Relaxed point defects in As16S17 (P1)

Each is one defect in a periodic cell, named by the atoms that it adds and removes. Nearby atoms may have rearranged, and its site needn't be the most stable one. Unless it was free, the lattice is the bulk crystal's, which may come from another functional.

Hf in place of one As atom (As31HfS34, charge -1), loosely relaxed in r2SCAN+rVV10:
66
Lattice="-6.4998 6.8631 -0.2156 -7.1003 -7.0244 -0.5449 -4.185 2.5795 17.9534" pbc="T T T"
As -10.802 -0.19 -0.171
As -3.998 -0.099 0.293
S -6.997 5.197 0.499
S -7.301 -1.751 0.569
S -7.559 -5.483 0.841
S -7.276 1.523 0.884
S -10.947 -2.073 1.047
S -4.14 -1.893 1.646
S -10.929 1.133 1.613
S -4.145 1.375 1.961
As -12.958 0.646 2.432
As -6.184 -1.591 2.511
As -5.897 5.109 2.454
As -6.196 0.992 2.78
As -8.818 -3.26 3.947
As -8.861 3.506 4.048
S -10.958 2.774 4.304
As -8.917 6.026 4.532
As -8.959 -0.852 4.629
S -3.778 3.09 4.795
S -4.557 -0.356 5.228
S -11.042 -0.671 5.32
S -7.504 -4.065 5.728
S -7.883 2.693 5.897
Hf -5.401 -2.482 6.048
S -7.526 -0.925 6.488
As -4.819 4.292 6.475
S -7.972 6.054 6.57
As -7.688 -2.857 7.633
As -8.362 4.085 7.592
S -10.85 -3.243 7.695
S -10.616 4.012 7.817
As -12.183 1.129 8.439
As -5.321 1.395 8.806
As -9.704 0.955 9.207
S -12.981 -0.76 9.346
As -2.895 1.12 9.601
S -6.234 -0.519 9.824
S -12.978 2.448 10.081
S -9.805 -0.964 10.376
S -6.182 2.656 10.468
S -9.52 6.081 10.622
S -10.111 -4.561 10.849
S -9.83 2.272 11.006
As -11.845 -0.843 11.263
As -11.577 6.254 11.485
As -11.824 1.718 11.843
As -5.019 1.959 12.228
As -7.544 -2.389 13.119
As -14.995 -0.003 13.094
As -7.325 4.586 13.193
As -8.133 0.055 13.471
S -9.723 -2.892 13.619
S -9.491 4.057 13.692
As -10.159 -0.942 14.664
S -13.727 0.46 14.846
S -12.954 4.078 14.828
As -9.896 5.967 14.826
S -6.181 4.118 15.073
S -6.884 0.599 15.207
As -13.823 -1.402 16.114
As -13.51 5.662 16.342
S -9.267 -1.231 16.694
S -8.976 5.558 16.816
As -17.451 2.611 16.976
As -10.643 2.581 17.406

Hf in place of one As atom (As31HfS34, atomic moments summing to 0.5 μB), loosely relaxed in r2SCAN+rVV10:
66
Lattice="-6.4998 6.8631 -0.2156 -7.1003 -7.0244 -0.5449 -4.185 2.5795 17.9534" pbc="T T T"
As -10.809 -0.212 -0.165
As -4.008 -0.102 0.346
S -7.011 5.186 0.485
S -7.321 -1.755 0.646
S -7.568 -5.486 0.808
S -7.285 1.535 0.904
S -10.973 -2.086 1.069
S -10.933 1.129 1.606
S -4.161 -1.883 1.716
S -4.144 1.398 1.999
As -12.974 0.655 2.399
As -5.931 5.114 2.446
As -6.203 -1.552 2.574
As -6.203 1.034 2.797
As -8.883 -3.25 3.897
As -8.834 3.529 4.027
S -10.926 2.771 4.283
As -8.932 6.049 4.536
As -8.953 -0.825 4.568
S -3.842 3.116 4.898
S -11.055 -0.628 5.244
S -4.577 -0.342 5.237
S -7.528 -4.095 5.675
S -7.863 2.732 5.895
As -11.8 -2.635 6.014
Hf -5.416 -2.484 5.967
S -7.581 -0.997 6.517
S -7.994 6.067 6.58
As -8.004 -2.952 7.569
As -8.401 4.096 7.594
S -10.439 -3.028 7.696
S -10.672 4.022 7.746
As -12.165 1.121 8.4
As -5.297 1.273 8.774
As -9.689 1.004 9.204
S -12.911 -0.798 9.287
As -2.849 1.066 9.625
S -6.185 -0.545 9.769
S -13.018 2.41 10.031
S -6.105 2.672 10.323
S -9.746 -0.896 10.412
S -9.528 6.042 10.629
S -10.09 -4.603 10.856
S -9.874 2.328 10.985
As -11.815 -0.841 11.239
As -11.58 6.262 11.49
As -11.864 1.722 11.814
As -5.035 1.976 12.162
As -7.591 -2.384 13.11
As -15.025 -0.031 13.125
As -7.342 4.567 13.199
As -8.144 0.069 13.48
S -9.769 -2.858 13.613
S -9.5 4.027 13.706
As -10.17 -0.91 14.684
S -12.993 4.053 14.806
S -13.743 0.438 14.857
As -9.904 5.919 14.874
S -6.178 4.098 15.065
S -6.871 0.581 15.206
As -13.806 -1.431 16.117
As -13.509 5.638 16.331
S -9.266 -1.229 16.706
S -8.955 5.506 16.848
As -17.452 2.592 16.956
As -10.656 2.562 17.455

Hf in place of one As atom (As31HfS34, charge +1), loosely relaxed in r2SCAN+rVV10:
66
Lattice="-6.4998 6.8631 -0.2156 -7.1003 -7.0244 -0.5449 -4.185 2.5795 17.9534" pbc="T T T"
As -10.764 -0.324 -0.028
As -3.984 -0.127 0.383
S -7.293 -1.79 0.581
S -6.967 5.082 0.73
S -7.522 -5.541 0.813
S -7.262 1.495 0.86
S -10.923 -2.123 1.327
S -4.173 -1.915 1.737
S -10.883 1.125 1.658
S -4.133 1.372 2.036
As -12.94 0.728 2.45
As -6.233 -1.574 2.529
As -5.887 5.17 2.678
As -6.213 1.007 2.762
As -8.844 -3.371 3.936
As -8.823 3.572 3.984
S -10.93 2.831 4.273
As -8.934 -0.877 4.494
As -8.938 6.085 4.505
S -3.799 3.022 5.023
S -11.029 -0.627 5.192
S -4.601 -0.368 5.212
S -7.611 -4.096 5.793
S -7.85 2.768 5.846
As -11.76 -2.603 6.016
Hf -5.434 -2.478 5.967
S -7.696 -0.947 6.467
S -8.005 6.091 6.55
As -8.259 -2.855 7.646
As -8.382 4.112 7.562
S -10.66 4.042 7.714
S -10.474 -2.903 7.835
As -12.151 1.184 8.35
As -5.283 1.323 8.702
S -12.864 -0.765 9.192
As -9.698 1.114 9.208
S -6.197 -0.522 9.591
As -2.846 1.095 9.605
S -13.069 2.434 9.965
S -6.12 2.682 10.266
S -9.717 -0.797 10.396
S -9.543 6.028 10.509
S -10.138 -4.628 10.868
S -9.951 2.417 10.995
As -11.809 -0.815 11.176
As -5.114 -0.646 11.546
As -11.94 1.748 11.768
As -5.1 1.92 12.115
As -7.657 -2.312 13.049
As -14.997 -0.012 13.162
As -7.35 4.584 13.212
S -9.82 -2.813 13.57
As -8.216 0.114 13.561
S -9.514 4.101 13.74
S -12.973 4.01 14.665
As -10.16 -0.954 14.812
S -13.65 0.43 14.843
As -9.853 5.975 14.959
S -6.173 4.065 15.056
S -6.865 0.533 15.245
As -13.709 -1.438 16.108
As -13.42 5.518 16.278
S -9.161 -1.404 16.762
S -8.852 5.54 16.91
As -17.404 2.417 17.07
As -10.607 2.538 17.415
